Relaxed point defects in YNbO4 (C2/c)

Each is one defect in a periodic cell, named by the atoms that it adds and removes. Nearby atoms may have rearranged, and its site needn't be the most stable one. Unless it was free, the lattice is the bulk crystal's, which may come from another functional.

Tc in place of one Nb atom (Nb9O40TcY10, charge +2), loosely relaxed in r2SCAN:
60
Lattice="7.2411 5.4922 3.7761 7.2411 -5.4922 3.7761 3.2286 5.4922 -7.6013" pbc="T T T"
O 3.987 5.11 -6.503
O 5.624 3.118 -5.137
O 6.13 5.795 -4.928
Y 7.713 4.026 -4.785
Nb 4.22 4.317 -4.753
O 2.759 3.193 -4.429
O 7.518 2.323 -3.196
O 10.926 7.734 -3.171
O 11.455 5.174 -3.056
Nb 6.064 1.176 -2.872
Y 9.627 1.419 -2.879
Tc 9.625 6.649 -2.878
O 7.799 5.174 -2.702
O 4.635 2.34 -2.557
O 11.734 2.322 -2.559
O 8.324 7.734 -2.587
O 9.414 3.208 -1.314
O 9.882 5.939 -1.276
O 6.287 0.344 -1.139
Y 11.54 4.026 -0.973
Y 4.391 4.084 -0.966
Nb 7.906 4.257 -0.985
Nb 15.034 4.317 -1.004
Y 7.918 -1.345 -0.904
O 2.495 0.346 -0.794
O 9.545 0.378 -0.775
O 6.058 5.815 -0.816
O 13.125 5.795 -0.829
O 6.462 3.129 -0.662
O 13.63 3.119 -0.621
O 4.145 2.34 0.625
O 11.24 2.341 0.609
O 15.268 5.11 0.745
O 8.225 5.175 0.682
O 4.615 -0.349 0.771
O 11.688 -0.328 0.761
Nb 2.717 1.174 0.94
Nb 9.775 1.222 0.945
Y 13.281 1.371 0.903
Y 6.223 1.455 0.893
Y 9.798 6.948 0.952
O 11.408 5.143 1.072
O 7.799 -0.317 1.159
O 8.316 2.362 1.247
O 9.561 -2.361 2.503
O 6.025 3.194 2.495
O 13.109 3.153 2.464
O 9.966 0.325 2.659
Y 8.107 4.149 2.747
Nb 8.117 -1.232 2.828
Nb 11.633 4.278 2.809
O 6.147 0.444 3.12
O 6.611 -2.285 3.157
O 10.157 3.154 3.154
O 14.946 2.361 4.372
Nb 13.488 1.222 4.675
Y 9.986 1.371 4.717
O 11.577 -0.327 4.859
O 12.024 2.342 5.013
O 13.721 0.379 6.395

Tc in place of one Nb atom (Nb9O40TcY10, charge -2, atomic moments summing to 1.9 μB), loosely relaxed in r2SCAN:
60
Lattice="7.2411 5.4922 3.7761 7.2411 -5.4922 3.7761 3.2286 5.4922 -7.6013" pbc="T T T"
O 4.04 5.153 -6.5
O 5.7 3.185 -5.074
O 6.16 5.852 -4.945
Y 7.814 4.098 -4.803
Nb 4.228 4.31 -4.757
O 2.809 3.179 -4.355
O 11.056 7.778 -3.266
O 7.537 2.33 -3.224
O 11.502 5.164 -2.999
Nb 6.088 1.205 -2.863
Y 9.626 1.424 -2.879
Tc 9.628 6.451 -2.88
O 7.753 5.164 -2.758
O 4.626 2.323 -2.5
O 11.714 2.329 -2.531
O 8.197 7.779 -2.496
O 9.385 3.154 -1.323
O 6.314 0.341 -1.148
Y 7.98 -1.486 -1.033
Y 4.39 4.086 -0.966
Y 11.438 4.098 -0.955
Nb 15.027 4.308 -0.999
Nb 8 4.387 -0.972
O 9.767 5.803 -0.958
O 9.64 0.345 -0.858
O 2.468 0.343 -0.785
O 6.027 5.857 -0.827
O 13.092 5.852 -0.811
O 6.526 3.212 -0.657
O 13.553 3.185 -0.685
O 4.154 2.324 0.57
O 11.244 2.328 0.594
O 4.602 -0.343 0.739
O 15.214 5.153 0.743
O 11.699 -0.343 0.752
O 8.021 5.161 0.843
Nb 2.693 1.203 0.93
Nb 9.798 1.16 0.911
Y 6.282 1.423 0.882
Y 13.429 1.448 0.892
O 8.003 -0.329 0.999
Y 9.74 6.915 0.96
O 11.42 5.149 1.105
O 8.372 2.333 1.23
O 5.977 3.18 2.419
O 9.497 -2.277 2.498
O 13.093 3.166 2.462
O 9.997 0.367 2.672
Nb 8.021 -1.102 2.816
O 6.259 0.311 2.8
Nb 11.633 4.284 2.81
Y 8.046 4.007 2.876
O 6.64 -2.338 3.166
O 10.174 3.166 3.156
O 14.891 2.333 4.388
Nb 13.465 1.161 4.709
Y 9.836 1.448 4.73
O 11.567 -0.342 4.87
O 12.02 2.329 5.028
O 13.629 0.345 6.478

Tc in place of one Nb atom (Nb9O40TcY10, charge -4), loosely relaxed in r2SCAN:
60
Lattice="7.2411 5.4922 3.7761 7.2411 -5.4922 3.7761 3.2286 5.4922 -7.6013" pbc="T T T"
O 3.982 5.116 -6.519
O 5.696 3.186 -5.067
O 6.118 5.851 -5.015
Y 7.809 4.103 -4.89
Nb 4.21 4.312 -4.773
O 2.8 3.191 -4.334
O 7.578 2.308 -3.296
O 11.029 7.666 -3.228
Y 9.628 1.433 -2.877
O 7.636 5.084 -2.927
O 11.557 5.095 -2.891
Nb 6.101 1.28 -2.823
Tc 9.568 6.126 -2.845
O 4.587 2.339 -2.509
O 11.691 2.312 -2.482
O 8.168 7.664 -2.476
O 9.409 3.115 -1.259
O 6.374 0.353 -1.172
Y 7.998 -1.526 -1.057
Nb 8.218 4.582 -1.098
Y 4.425 4.102 -0.979
Nb 15.029 4.339 -0.995
O 9.675 0.347 -0.87
Y 11.453 4.104 -0.894
O 2.376 0.365 -0.771
O 6.558 3.264 -0.777
O 9.914 5.861 -0.804
O 13.56 3.193 -0.694
O 13.138 5.859 -0.747
O 4.172 2.344 0.543
O 11.244 2.345 0.649
O 4.576 -0.311 0.663
O 11.692 -0.334 0.732
Y 13.429 1.437 0.845
Y 6.323 1.517 0.782
O 15.27 5.122 0.759
O 7.974 5.228 0.837
Nb 9.773 1.159 0.918
Nb 2.687 1.254 0.89
O 8.04 -0.277 0.974
Y 9.686 6.995 1.051
O 11.429 5.163 1.178
O 8.373 2.362 1.259
O 5.955 3.192 2.4
O 13.121 3.172 2.436
O 9.455 -2.203 2.562
O 6.176 0.364 2.672
O 10.012 0.428 2.682
Nb 11.626 4.22 2.807
Nb 7.875 -0.971 2.878
O 13.24 0.425 2.915
Y 8.002 3.959 2.897
O 6.631 -2.364 3.119
O 10.121 3.179 3.187
O 14.87 2.371 4.371
Nb 13.482 1.145 4.681
Y 9.8 1.439 4.759
O 11.562 -0.33 4.865
O 12.015 2.341 4.962
O 13.583 0.347 6.478

Tc in place of one Nb atom (Nb9O40TcY10, charge -3, atomic moments summing to 1 μB), loosely relaxed in r2SCAN:
60
Lattice="7.2411 5.4922 3.7761 7.2411 -5.4922 3.7761 3.2286 5.4922 -7.6013" pbc="T T T"
O 4.044 5.145 -6.514
O 5.687 3.18 -5.067
O 6.134 5.846 -4.953
Y 7.783 4.093 -4.818
Nb 4.229 4.337 -4.753
O 2.826 3.173 -4.372
O 11.131 7.739 -3.332
O 7.53 2.331 -3.219
Tc 9.813 6.296 -2.96
Y 9.622 1.434 -2.887
O 11.682 5.135 -2.88
Nb 6.069 1.23 -2.849
O 7.782 5.105 -2.746
O 8.257 7.739 -2.595
O 4.594 2.332 -2.488
O 11.686 2.309 -2.483
O 9.36 3.142 -1.305
O 6.315 0.335 -1.162
Y 8.014 -1.524 -1.062
Y 4.265 4.088 -0.955
Nb 15.042 4.287 -0.977
Nb 7.973 4.376 -0.96
O 9.741 5.798 -0.975
O 9.671 0.331 -0.869
Y 11.418 4.099 -0.927
O 2.432 0.367 -0.798
O 6.036 5.861 -0.83
O 13.125 5.859 -0.772
O 6.481 3.219 -0.684
O 13.549 3.192 -0.689
O 4.143 2.326 0.585
O 11.246 2.322 0.599
O 4.565 -0.339 0.701
O 15.247 5.148 0.749
O 11.7 -0.352 0.762
Y 6.282 1.443 0.839
O 8.023 5.17 0.841
Nb 2.668 1.218 0.914
Nb 9.778 1.167 0.914
Y 13.493 1.444 0.884
O 8.003 -0.256 0.999
Y 9.701 6.975 0.979
O 11.406 5.172 1.11
O 8.368 2.38 1.199
O 6 3.194 2.385
O 13.124 3.171 2.425
O 9.432 -2.211 2.537
O 6.077 0.34 2.717
O 10.025 0.442 2.678
Nb 11.653 4.275 2.785
Nb 7.842 -0.921 2.91
Y 8.061 4.001 2.876
O 10.188 3.185 3.144
O 6.596 -2.336 3.169
O 14.876 2.331 4.344
Nb 13.466 1.151 4.707
Y 9.888 1.451 4.75
O 11.593 -0.333 4.89
O 12.03 2.344 5.005
O 13.642 0.347 6.479

Tc in place of one Nb atom (Nb23O96TcY24, atomic moments summing to 1.9 μB), relaxed in r2SCAN:
144
Lattice="0.4703 -5.4922 11.3873 -7.0843 10.9844 0.0196 -7.0843 -10.9844 0.0196" pbc="T T T"
O -10.024 2.334 0.648
O -2.938 2.335 0.631
O -6.473 7.825 0.64
O -6.557 -3.183 0.672
O -6.067 -5.819 0.806
O -9.563 -0.344 0.81
O -2.486 -0.346 0.788
O -6.012 5.149 0.8
Y -7.931 -9.571 0.971
Tc -7.931 -4.384 0.971
Y -11.438 -4.078 0.973
Y -4.424 -4.077 0.97
Nb -11.472 1.191 0.982
Nb -4.39 1.191 0.961
Y -7.931 1.417 0.972
Nb -7.931 6.695 0.971
O -9.794 -5.819 1.136
O -6.298 -0.343 1.134
O -9.85 5.149 1.144
O -13.376 -0.346 1.154
O -5.839 -8.649 1.292
O -9.305 -3.183 1.27
O -2.305 -3.159 1.283
O -5.838 2.334 1.295
O -8.17 -7.817 2.544
O -11.693 -2.333 2.536
O -4.637 -2.332 2.532
O -8.172 3.167 2.541
O -7.735 -5.132 2.683
O -11.255 0.345 2.71
O -4.175 0.348 2.692
O -7.719 5.841 2.699
Y -6.078 -6.905 2.865
Nb -9.618 -6.674 2.874
Y -9.601 -1.42 2.862
Y -2.539 -1.411 2.853
Nb -13.153 -1.198 2.879
Nb -6.083 -1.184 2.869
Y -6.079 4.086 2.861
Nb -9.624 4.306 2.871
O -7.987 -10.638 3.031
O -11.515 -5.147 3.037
O -4.453 -5.146 3.026
O -7.985 0.356 3.035
O -3.989 -7.823 3.186
O -0.442 -2.332 3.171
O -3.985 3.169 3.182
O -7.529 -2.302 3.253
O -6.321 -8.655 4.43
O -9.865 -3.16 4.444
O -2.782 -3.159 4.423
O -6.322 2.339 4.435
O -5.865 -11.335 4.59
O -9.396 -5.836 4.604
O -2.328 -5.836 4.585
O -5.861 -0.335 4.602
Nb -7.774 -9.793 4.762
Nb -11.314 -4.301 4.772
Nb -4.232 -4.302 4.758
Y -7.772 -4.067 4.769
Nb -7.77 1.195 4.769
Y -11.313 1.409 4.773
Y -4.229 1.416 4.756
Y -7.774 6.905 4.765
O -6.146 -5.834 4.923
O -9.676 -0.347 4.936
O -2.594 -0.345 4.919
O -6.136 5.152 4.924
O -9.222 -8.649 5.095
O -12.765 -3.157 5.099
O -5.676 -3.158 5.099
O -9.223 2.333 5.101
O -4.477 -7.821 6.326
O -8.016 -2.331 6.345
O -0.932 -2.331 6.316
O -4.474 3.165 6.326
O -7.558 -10.635 6.495
O -11.103 -5.142 6.504
O -4.022 -5.146 6.49
O -7.563 0.348 6.502
Y -5.926 -12.395 6.656
Y -9.465 -6.898 6.67
Y -2.385 -6.903 6.651
Nb -5.926 -6.678 6.659
Y -5.922 -1.406 6.663
Nb -9.467 -1.186 6.67
Nb -2.379 -1.187 6.653
Nb -5.925 4.305 6.658
O -7.829 -5.141 6.831
O -11.374 0.348 6.841
O -4.283 0.349 6.823
O -7.833 5.839 6.831
O -7.374 -7.824 6.986
O -10.918 -2.328 7.001
O -3.829 -2.327 6.987
O -7.375 3.163 6.994
O -9.713 -8.651 8.232
O -13.254 -3.16 8.249
O -6.167 -3.158 8.233
O -9.713 2.335 8.248
O -5.716 -5.84 8.395
O -9.259 -0.341 8.405
O -2.157 -0.343 8.388
O -5.712 5.147 8.39
Nb -0.534 -4.303 8.545
Nb -4.078 -9.795 8.555
Y -7.617 -9.56 8.559
Nb -7.621 -4.296 8.564
Y -11.161 -4.076 8.573
Y -4.079 -4.083 8.557
Nb -4.075 1.192 8.554
Y -7.618 1.413 8.565
O -5.994 -11.33 8.723
O -9.53 -5.828 8.73
O -2.442 -5.842 8.719
O -5.979 -0.342 8.727
O -5.525 -8.653 8.885
O -9.07 -3.154 8.898
O -1.985 -3.162 8.877
O -5.526 2.334 8.887
O -7.862 -7.796 10.077
O -11.407 -2.324 10.147
O -4.317 -2.331 10.126
O -7.866 3.16 10.14
O -3.877 -10.639 10.292
O -7.407 -5.136 10.297
O -0.32 -5.146 10.277
O -3.853 0.345 10.284
Y -2.228 -1.414 10.446
Nb -5.773 -12.166 10.455
Y -5.79 -6.913 10.469
Nb -9.308 -6.677 10.463
Nb -2.239 -6.69 10.45
Y -9.313 -1.406 10.469
Nb -5.767 -1.187 10.46
Y -5.768 4.081 10.457
O -7.655 -10.625 10.645
O -11.217 -5.145 10.637
O -4.136 -5.148 10.62
O -7.673 0.349 10.631
O -7.221 -13.31 10.784
O -10.755 -7.825 10.799
O -3.698 -7.824 10.794
O -7.219 -2.325 10.791

Tc in place of one Nb atom (Nb23O96TcY24, charge -1, atomic moments summing to 2.8 μB), relaxed in r2SCAN:
144
Lattice="0.4703 -5.4922 11.3873 -7.0843 10.9844 0.0196 -7.0843 -10.9844 0.0196" pbc="T T T"
O -6.514 -3.206 0.626
O -10.028 2.341 0.649
O -2.932 2.334 0.61
O -6.473 7.829 0.638
O -6.129 -5.828 0.818
O -9.564 -0.334 0.808
O -2.479 -0.345 0.787
O -6.005 5.146 0.794
Y -7.93 -9.564 0.968
Tc -7.931 -4.476 0.972
Y -11.398 -4.062 0.969
Y -4.464 -4.061 0.971
Nb -11.482 1.201 0.986
Nb -4.381 1.199 0.955
Y -7.932 1.421 0.973
Nb -7.932 6.702 0.969
O -9.732 -5.829 1.125
O -13.383 -0.345 1.15
O -6.298 -0.334 1.139
O -9.858 5.148 1.145
O -5.846 -8.649 1.312
O -9.347 -3.205 1.317
O -2.305 -3.155 1.28
O -5.834 2.34 1.292
O -11.708 -2.335 2.544
O -4.621 -2.323 2.546
O -8.167 3.172 2.536
O -8.173 -7.834 2.561
O -11.258 0.342 2.702
O -4.167 0.357 2.686
O -7.713 5.844 2.694
O -7.751 -5.147 2.845
Y -9.592 -1.466 2.829
Y -2.537 -1.41 2.848
Y -6.103 -6.879 2.893
Nb -9.579 -6.638 2.901
Nb -13.157 -1.196 2.874
Nb -6.083 -1.188 2.865
Y -6.061 4.091 2.853
Nb -9.624 4.306 2.866
O -7.989 -10.637 3.028
O -11.491 -5.144 3.035
O -4.454 -5.141 3.035
O -7.985 0.358 3.028
O -3.989 -7.817 3.186
O -0.446 -2.332 3.17
O -3.96 3.192 3.182
O -7.521 -2.294 3.277
O -6.317 -8.656 4.434
O -2.779 -3.16 4.426
O -6.32 2.34 4.424
O -9.873 -3.158 4.471
O -5.861 -11.331 4.58
O -2.324 -5.837 4.583
O -5.86 -0.331 4.598
O -9.445 -5.844 4.669
Y -4.229 1.426 4.743
Nb -7.775 -9.789 4.757
Nb -11.31 -4.31 4.783
Nb -4.229 -4.305 4.77
Y -7.774 -4.083 4.789
Nb -7.766 1.19 4.759
Y -11.305 1.409 4.759
Y -7.774 6.901 4.759
O -9.666 -0.351 4.927
O -2.606 -0.343 4.903
O -6.134 5.148 4.919
O -6.113 -5.835 4.964
O -9.224 -8.653 5.108
O -12.768 -3.164 5.095
O -5.669 -3.158 5.11
O -9.216 2.332 5.093
O -4.462 -7.826 6.325
O -0.933 -2.336 6.303
O -4.481 3.166 6.326
O -8.016 -2.32 6.368
O -7.561 -10.651 6.473
O -11.127 -5.135 6.53
O -4.003 -5.146 6.504
O -7.564 0.353 6.5
Y -5.921 -12.399 6.634
Y -2.38 -6.906 6.647
Nb -2.39 -1.199 6.628
Y -9.472 -6.898 6.695
Nb -5.913 -6.688 6.686
Y -5.927 -1.405 6.662
Nb -9.469 -1.179 6.665
Nb -5.926 4.311 6.658
O -4.299 0.35 6.808
O -11.355 0.353 6.814
O -7.831 5.837 6.825
O -7.828 -5.149 6.859
O -7.377 -7.819 6.976
O -10.917 -2.325 7.005
O -3.839 -2.334 6.981
O -7.373 3.164 6.991
O -9.725 -8.655 8.227
O -13.26 -3.163 8.234
O -6.167 -3.159 8.241
O -9.707 2.333 8.243
O -2.189 -0.35 8.347
O -5.708 -5.839 8.412
O -9.263 -0.337 8.408
O -5.72 5.146 8.396
Nb -4.078 -9.801 8.54
Y -7.615 -9.578 8.543
Nb -0.536 -4.304 8.539
Nb -4.083 1.186 8.543
Nb -7.623 -4.295 8.581
Y -11.168 -4.064 8.589
Y -4.081 -4.085 8.565
Y -7.62 1.412 8.564
O -5.947 -11.338 8.66
O -9.542 -5.821 8.744
O -2.437 -5.84 8.715
O -5.984 -0.343 8.727
O -5.515 -8.65 8.858
O -9.076 -3.153 8.914
O -1.985 -3.162 8.864
O -5.532 2.332 8.881
O -7.87 -7.786 10.055
O -11.435 -2.299 10.147
O -4.315 -2.326 10.123
O -7.863 3.162 10.135
O -3.901 -10.632 10.291
O -7.405 -5.136 10.307
O -0.321 -5.142 10.273
O -3.852 0.347 10.275
Nb -5.813 -12.127 10.43
Nb -2.234 -6.685 10.447
Y -2.203 -1.389 10.42
O -7.641 -10.639 10.486
Y -5.798 -6.958 10.504
Nb -9.309 -6.683 10.471
Y -9.333 -1.398 10.472
Nb -5.767 -1.189 10.46
Y -5.772 4.082 10.456
O -11.231 -5.134 10.644
O -4.129 -5.15 10.623
O -7.68 0.353 10.631
O -7.218 -13.324 10.767
O -10.774 -7.816 10.785
O -3.681 -7.825 10.783
O -7.225 -2.32 10.794

Tc in place of one Nb atom (Nb23O96TcY24, charge +1, atomic moments summing to 0.9 μB), relaxed in r2SCAN:
144
Lattice="0.4703 -5.4922 11.3873 -7.0843 10.9844 0.0196 -7.0843 -10.9844 0.0196" pbc="T T T"
O -6.584 -3.24 0.642
O -10.019 2.317 0.648
O -6.472 7.821 0.642
O -2.944 2.338 0.652
O -6.077 -5.828 0.797
O -9.557 -0.37 0.819
O -2.493 -0.343 0.786
O -6.014 5.144 0.805
Y -7.93 -9.568 0.967
Tc -7.931 -4.374 0.97
Y -11.474 -4.101 0.977
Y -4.387 -4.101 0.968
Nb -11.469 1.18 0.98
Nb -4.393 1.184 0.964
Y -7.931 1.405 0.977
Nb -7.931 6.69 0.975
O -9.784 -5.827 1.144
O -6.306 -0.368 1.128
O -9.848 5.143 1.144
O -13.367 -0.345 1.156
O -5.832 -8.648 1.27
O -9.277 -3.24 1.3
O -2.306 -3.163 1.283
O -5.844 2.319 1.299
O -8.155 -7.79 2.532
O -11.683 -2.338 2.534
O -4.663 -2.345 2.508
O -8.178 3.16 2.545
O -7.702 -5.055 2.624
O -11.255 0.346 2.716
O -4.188 0.333 2.697
O -7.724 5.837 2.701
Y -6.055 -6.928 2.86
Nb -9.651 -6.714 2.872
Y -9.608 -1.386 2.898
Y -2.544 -1.413 2.851
Nb -13.149 -1.204 2.879
Nb -6.079 -1.168 2.881
Y -6.097 4.078 2.869
Nb -9.623 4.304 2.878
O -7.994 -10.634 3.025
O -11.514 -5.166 3.036
O -4.455 -5.153 3.02
O -7.976 0.359 3.049
O -3.987 -7.831 3.185
O -7.529 -2.298 3.228
O -0.442 -2.331 3.166
O -4.01 3.138 3.182
O -6.325 -8.657 4.424
O -9.86 -3.16 4.429
O -2.789 -3.157 4.413
O -6.326 2.344 4.45
O -5.87 -11.336 4.59
O -9.36 -5.83 4.56
O -2.335 -5.832 4.587
O -5.859 -0.331 4.618
Nb -4.235 -4.297 4.748
Nb -7.778 -9.795 4.756
Nb -11.32 -4.292 4.76
Y -7.767 -4.038 4.791
Nb -7.774 1.202 4.785
Y -11.32 1.413 4.784
Y -4.234 1.408 4.768
Y -7.779 6.909 4.766
O -6.16 -5.826 4.901
O -2.589 -0.343 4.923
O -6.137 5.159 4.924
O -9.686 -0.338 4.953
O -9.223 -8.642 5.075
O -12.764 -3.149 5.095
O -5.674 -3.146 5.095
O -9.23 2.339 5.11
O -4.486 -7.812 6.326
O -8.017 -2.323 6.346
O -0.932 -2.325 6.32
O -4.471 3.171 6.323
O -7.558 -10.627 6.496
O -11.083 -5.14 6.479
O -4.036 -5.14 6.482
O -7.565 0.353 6.514
Nb -5.928 -6.66 6.642
Y -5.931 -12.392 6.665
Y -9.462 -6.894 6.652
Y -2.387 -6.897 6.655
Y -5.916 -1.399 6.673
Nb -9.468 -1.182 6.685
Nb -2.373 -1.174 6.663
Nb -5.928 4.305 6.654
O -7.826 -5.133 6.821
O -4.271 0.354 6.837
O -7.833 5.843 6.833
O -11.391 0.351 6.864
O -7.371 -7.813 6.979
O -10.92 -2.324 7.001
O -3.82 -2.317 6.994
O -7.376 3.164 6.999
O -9.71 -8.637 8.233
O -6.164 -3.152 8.233
O -13.249 -3.152 8.264
O -9.717 2.341 8.258
O -5.72 -5.833 8.386
O -9.261 -0.335 8.414
O -2.139 -0.332 8.405
O -5.703 5.152 8.383
Y -7.621 -9.532 8.531
Nb -0.529 -4.302 8.546
Nb -4.076 -9.789 8.569
Nb -7.618 -4.291 8.556
Y -11.153 -4.086 8.559
Y -4.075 -4.078 8.552
Nb -4.066 1.199 8.566
Y -7.614 1.419 8.574
O -9.525 -5.826 8.713
O -2.444 -5.841 8.723
O -5.973 -0.337 8.734
O -6.029 -11.326 8.764
O -5.531 -8.654 8.903
O -1.982 -3.164 8.882
O -9.066 -3.148 8.887
O -5.517 2.338 8.898
O -7.861 -7.793 10.103
O -11.382 -2.356 10.146
O -4.32 -2.337 10.131
O -7.865 3.162 10.148
O -3.879 -10.658 10.295
O -7.418 -5.134 10.292
O -0.311 -5.142 10.278
O -3.848 0.34 10.292
Y -5.784 -6.88 10.436
Y -2.251 -1.435 10.446
Nb -5.738 -12.205 10.454
Nb -9.311 -6.663 10.451
Nb -2.243 -6.695 10.452
Y -9.296 -1.416 10.47
Nb -5.769 -1.189 10.46
Y -5.761 4.081 10.459
O -11.199 -5.161 10.632
O -4.14 -5.145 10.617
O -7.67 0.344 10.636
O -7.687 -10.548 10.702
O -7.235 -13.281 10.795
O -10.728 -7.839 10.823
O -3.709 -7.828 10.801
O -7.214 -2.333 10.793

Tc in place of one Nb atom (Nb9O40TcY10, charge +2), loosely relaxed in HSE06:
60
Lattice="7.2411 5.4922 3.7761 7.2411 -5.4922 3.7761 3.2286 5.4922 -7.6013" pbc="T T T"
O 3.985 5.108 -6.501
O 5.614 3.13 -5.144
O 6.123 5.793 -4.933
Y 7.708 4.019 -4.783
Nb 4.219 4.322 -4.76
O 2.763 3.211 -4.426
O 7.507 2.304 -3.204
O 10.912 7.707 -3.169
O 11.471 5.168 -3.062
Nb 6.063 1.163 -2.872
Y 9.627 1.423 -2.879
Tc 9.626 6.644 -2.878
O 7.783 5.168 -2.696
O 4.644 2.321 -2.55
O 11.746 2.304 -2.553
O 8.34 7.707 -2.587
O 9.403 3.227 -1.32
O 9.886 5.948 -1.298
O 6.286 0.351 -1.14
Y 11.545 4.019 -0.975
Y 4.391 4.084 -0.966
Nb 7.902 4.271 -0.989
Nb 15.034 4.322 -0.997
Y 7.914 -1.334 -0.896
O 2.496 0.352 -0.793
O 9.544 0.383 -0.769
O 6.054 5.821 -0.811
O 13.131 5.794 -0.824
O 6.469 3.145 -0.652
O 13.639 3.131 -0.613
O 4.138 2.322 0.618
O 11.229 2.326 0.601
O 15.269 5.108 0.744
O 8.228 5.174 0.673
O 4.612 -0.353 0.767
O 11.684 -0.335 0.753
Nb 2.72 1.162 0.94
Nb 9.774 1.214 0.947
Y 13.267 1.365 0.9
Y 6.225 1.462 0.89
Y 9.798 6.954 0.954
O 11.41 5.139 1.076
O 7.795 -0.318 1.169
O 8.326 2.348 1.257
O 9.555 -2.346 2.493
O 6.019 3.211 2.492
O 13.097 3.171 2.459
O 9.97 0.33 2.655
Y 8.11 4.158 2.739
Nb 8.121 -1.22 2.832
Nb 11.633 4.29 2.809
O 6.141 0.454 3.142
O 6.621 -2.265 3.163
O 10.168 3.172 3.16
O 14.938 2.347 4.363
Nb 13.49 1.213 4.673
Y 9.998 1.365 4.719
O 11.581 -0.334 4.867
O 12.036 2.327 5.02
O 13.722 0.384 6.388

Tc in place of one Nb atom (Nb9O40TcY10, charge +1, atomic moments summing to 0.9 μB), loosely relaxed in HSE06:
60
Lattice="7.2411 5.4922 3.7761 7.2411 -5.4922 3.7761 3.2286 5.4922 -7.6013" pbc="T T T"
O 3.996 5.134 -6.493
O 5.632 3.157 -5.13
O 6.134 5.816 -4.94
Y 7.734 4.047 -4.784
Nb 4.226 4.332 -4.754
O 2.783 3.225 -4.387
O 7.513 2.315 -3.212
O 10.954 7.73 -3.216
O 11.471 5.161 -3.059
Nb 6.072 1.178 -2.872
Y 9.625 1.431 -2.884
Tc 9.624 6.611 -2.883
O 7.777 5.161 -2.707
O 11.736 2.316 -2.554
O 4.643 2.319 -2.537
O 8.296 7.731 -2.549
O 9.396 3.217 -1.321
O 9.861 5.94 -1.243
O 6.295 0.347 -1.15
Y 7.938 -1.38 -0.955
Y 11.515 4.045 -0.982
Y 4.39 4.088 -0.97
Nb 7.914 4.29 -0.981
Nb 15.023 4.328 -1.011
O 2.485 0.35 -0.791
O 9.556 0.382 -0.789
O 6.054 5.826 -0.808
O 13.112 5.817 -0.825
O 6.48 3.159 -0.655
O 13.617 3.156 -0.635
O 4.136 2.321 0.599
O 11.236 2.329 0.594
O 15.256 5.133 0.726
O 8.206 5.156 0.705
O 4.61 -0.347 0.758
O 11.698 -0.324 0.754
Nb 2.707 1.177 0.932
Nb 9.786 1.211 0.93
Y 6.232 1.449 0.899
Y 13.328 1.395 0.9
Y 9.788 6.942 0.937
O 7.819 -0.334 1.128
O 11.409 5.143 1.077
O 8.334 2.335 1.252
O 5.999 3.225 2.444
O 9.542 -2.331 2.49
O 13.091 3.174 2.461
O 9.968 0.337 2.646
Nb 8.107 -1.201 2.815
Y 8.084 4.113 2.789
Nb 11.631 4.294 2.806
O 6.161 0.447 3.078
O 6.626 -2.275 3.152
O 10.171 3.177 3.152
O 14.929 2.335 4.359
Nb 13.475 1.215 4.682
Y 9.935 1.397 4.713
O 11.561 -0.325 4.861
O 12.025 2.331 5.02
O 13.711 0.384 6.398

Tc in place of one Nb atom (Nb9O40TcY10, atomic moments summing to 1.9 μB), loosely relaxed in HSE06:
60
Lattice="7.2411 5.4922 3.7761 7.2411 -5.4922 3.7761 3.2286 5.4922 -7.6013" pbc="T T T"
O 4.017 5.147 -6.485
O 5.665 3.175 -5.101
O 6.146 5.835 -4.94
Y 7.77 4.072 -4.775
Nb 4.231 4.315 -4.752
O 2.793 3.208 -4.365
O 7.523 2.32 -3.208
O 10.99 7.786 -3.182
O 11.481 5.166 -3.05
Nb 6.084 1.184 -2.866
Y 9.626 1.425 -2.879
Tc 9.626 6.597 -2.879
O 7.771 5.167 -2.709
O 8.262 7.786 -2.577
O 4.643 2.31 -2.52
O 11.729 2.32 -2.549
O 9.381 3.186 -1.309
O 9.823 5.855 -1.173
O 6.299 0.344 -1.146
Y 7.952 -1.428 -0.99
Y 4.391 4.08 -0.966
Y 11.482 4.072 -0.983
Nb 7.941 4.319 -0.971
Nb 15.022 4.315 -1.005
O 2.484 0.346 -0.786
O 9.576 0.358 -0.808
O 6.046 5.834 -0.804
O 13.106 5.835 -0.816
O 13.587 3.175 -0.657
O 6.501 3.181 -0.645
O 4.139 2.31 0.589
O 11.238 2.319 0.59
O 11.704 -0.337 0.749
O 15.236 5.147 0.727
O 4.613 -0.354 0.758
O 8.162 5.137 0.757
Nb 2.698 1.184 0.934
Nb 9.795 1.189 0.918
Y 6.246 1.425 0.92
Y 13.368 1.417 0.9
Y 9.777 6.917 0.923
O 7.861 -0.354 1.086
O 11.41 5.138 1.085
O 8.349 2.312 1.258
O 5.991 3.208 2.431
O 9.523 -2.31 2.487
O 13.086 3.176 2.459
O 9.979 0.343 2.648
Nb 8.083 -1.173 2.814
Y 8.073 4.065 2.834
Nb 11.633 4.298 2.81
O 6.202 0.362 3.017
O 6.643 -2.306 3.151
O 10.18 3.177 3.161
O 14.916 2.311 4.362
Nb 13.469 1.189 4.702
Y 9.897 1.417 4.721
O 11.561 -0.337 4.871
O 12.027 2.319 5.03
O 13.692 0.359 6.428
